Relaxed surfaces of W2Ta2PbCo2Sn (Pmm2)

Miller indices refer to the conventional cell with roughly a = 4.3 Å, b = 4.3 Å, c = 15.2 Å. A slab's termination, or an adsorbate's site, needn't be the most stable one. Unless it was free, the lattice is the bulk crystal's, which may come from another functional.

A (001) slab (8 Co, 4 Pb, 4 Sn, 8 Ta and 8 W atoms, net moment 0.8 μB), relaxed in r2SCAN with the first 12 atoms held:
32
Lattice="6.0672 0 0 -0.0749 6.0668 0 0 0 28.7109" pbc="T T F"
Ta 0 0 11.755
Sn 3.034 0 11.808
Sn -0.037 3.033 11.808
Ta 2.996 3.033 11.755
Co 4.532 1.517 13.248
Co 1.461 4.55 13.248
Pb 0 0 14.717
Pb 2.996 3.033 14.717
Ta 3.034 0 14.755
Ta -0.037 3.033 14.755
Co 1.498 1.517 16.305
Co 4.494 4.55 16.305
Co 4.532 1.517 7.536
Co 1.461 4.55 7.536
Sn 0 0 8.81
Sn 2.996 3.033 8.81
Ta 3.034 0 8.888
Ta -0.037 3.033 8.888
Co 1.498 1.517 10.351
Co 4.494 4.55 10.351
W 0 0 17.666
W 3.034 0 17.654
W -0.037 3.033 17.654
W 2.996 3.033 17.666
W 4.532 1.517 19.226
W 1.461 4.55 19.226
W 1.498 1.517 19.256
W 4.494 4.55 19.256
Ta 0 0 20.851
Ta 2.996 3.033 20.851
Pb 3.034 0 21.468
Pb -0.037 3.033 21.468

A (001) slab (8 Co, 4 Pb, 4 Sn, 8 Ta and 8 W atoms), relaxed in RPBE with the first 14 atoms held:
32
Lattice="6.1481 0 0 -0.0808 6.1476 0 0 0 28.8846" pbc="T T F"
Co 4.591 1.537 6.336
Co 1.476 4.611 6.336
Sn 0 0 7.551
Sn 3.034 3.074 7.551
Ta 3.074 0 7.69
Ta -0.04 3.074 7.69
Co 1.517 1.537 9.137
Co 4.55 4.611 9.137
Ta 0 0 10.557
Sn 3.074 0 10.616
Sn -0.04 3.074 10.616
Ta 3.034 3.074 10.557
Co 4.591 1.537 12.076
Co 1.476 4.611 12.076
Pb 0 0 13.57
Ta 3.074 0 13.599
Ta -0.04 3.074 13.599
Pb 3.034 3.074 13.57
Co 1.517 1.537 15.175
Co 4.55 4.611 15.175
W 3.074 0 16.525
W -0.04 3.074 16.525
W 0 0 16.559
W 3.034 3.074 16.559
W 1.517 1.537 18.139
W 4.591 1.537 18.112
W 1.476 4.611 18.112
W 4.55 4.611 18.139
Ta 0 0 19.734
Ta 3.034 3.074 19.734
Pb 3.074 0 20.436
Pb -0.04 3.074 20.436

A (001) slab (8 Co, 4 Pb, 4 Sn, 8 Ta and 8 W atoms), relaxed in RPBE with the first 18 atoms held:
32
Lattice="6.1481 0 0 -0.0808 6.1476 0 0 0 28.8846" pbc="T T F"
Pb 3.074 0 5.94
Pb -0.04 3.074 5.94
Ta 0 0 6.641
Ta 3.034 3.074 6.641
W 1.517 1.537 8.24
W 4.55 4.611 8.24
W 4.591 1.537 8.266
W 1.476 4.611 8.266
W 0 0 9.838
W 3.074 0 9.839
W -0.04 3.074 9.839
W 3.034 3.074 9.838
Co 1.517 1.537 11.205
Co 4.55 4.611 11.205
Pb 0 0 12.818
Ta 3.074 0 12.778
Ta -0.04 3.074 12.778
Pb 3.034 3.074 12.818
Co 4.591 1.537 14.304
Co 1.476 4.611 14.304
Ta 0 0 15.829
Sn 3.074 0 15.768
Sn -0.04 3.074 15.768
Ta 3.034 3.074 15.829
Co 1.517 1.537 17.25
Co 4.55 4.611 17.25
Ta 3.074 0 18.698
Ta -0.04 3.074 18.698
Sn 0 0 18.836
Sn 3.034 3.074 18.836
Co 4.591 1.537 20.054
Co 1.476 4.611 20.054

A (001) slab with H added as an adsorbate (8 Co, 1 H, 4 Pb, 4 Sn, 8 Ta and 8 W atoms), relaxed in RPBE with the first 18 atoms held:
33
Lattice="6.1481 0 0 -0.0808 6.1476 0 0 0 28.8846" pbc="T T F"
Pb 3.074 0 5.94
Pb -0.04 3.074 5.94
Ta 0 0 6.641
Ta 3.034 3.074 6.641
W 1.517 1.537 8.24
W 4.55 4.611 8.24
W 4.591 1.537 8.266
W 1.476 4.611 8.266
W 0 0 9.838
W 3.074 0 9.839
W -0.04 3.074 9.839
W 3.034 3.074 9.838
Co 1.517 1.537 11.205
Co 4.55 4.611 11.205
Pb 0 0 12.818
Ta 3.074 0 12.778
Ta -0.04 3.074 12.778
Pb 3.034 3.074 12.818
Co 4.59 1.536 14.299
Co 1.476 4.61 14.298
Ta 6.144 0.001 15.833
Sn -0.038 3.076 15.764
Ta 3.034 3.069 15.833
Sn 2.989 6.143 15.765
Co 1.537 1.515 17.249
Co 4.528 4.631 17.25
Ta 3.096 0.023 18.712
Ta 6.072 3.038 18.716
Sn 3.015 3.091 18.833
Sn -0.064 6.129 18.833
Co 4.612 1.558 20.064
Co 1.32 4.453 20.069
H 0.134 3.248 20.619

A (001) slab with H added as an adsorbate (8 Co, 1 H, 4 Pb, 4 Sn, 8 Ta and 8 W atoms), relaxed in RPBE with the first 18 atoms held:
33
Lattice="6.1481 0 0 -0.0808 6.1476 0 0 0 28.8846" pbc="T T F"
Pb 3.074 0 5.94
Pb -0.04 3.074 5.94
Ta 0 0 6.641
Ta 3.034 3.074 6.641
W 1.517 1.537 8.24
W 4.55 4.611 8.24
W 4.591 1.537 8.266
W 1.476 4.611 8.266
W 0 0 9.838
W 3.074 0 9.839
W -0.04 3.074 9.839
W 3.034 3.074 9.838
Co 1.517 1.537 11.205
Co 4.55 4.611 11.205
Pb 0 0 12.818
Ta 3.074 0 12.778
Ta -0.04 3.074 12.778
Pb 3.034 3.074 12.818
Co 4.591 1.537 14.299
Co 1.477 4.611 14.299
Ta 0 0 15.835
Sn 3.074 0 15.766
Sn -0.04 3.074 15.757
Ta 3.034 3.074 15.835
Co 1.546 1.508 17.251
Co 4.521 4.639 17.251
Ta 3.073 0.001 18.722
Ta -0.041 3.074 18.698
Sn -0.001 0 18.838
Sn 3.033 3.074 18.838
Co 4.719 1.667 20.072
Co 1.348 4.481 20.072
H 6.105 3.077 20.611
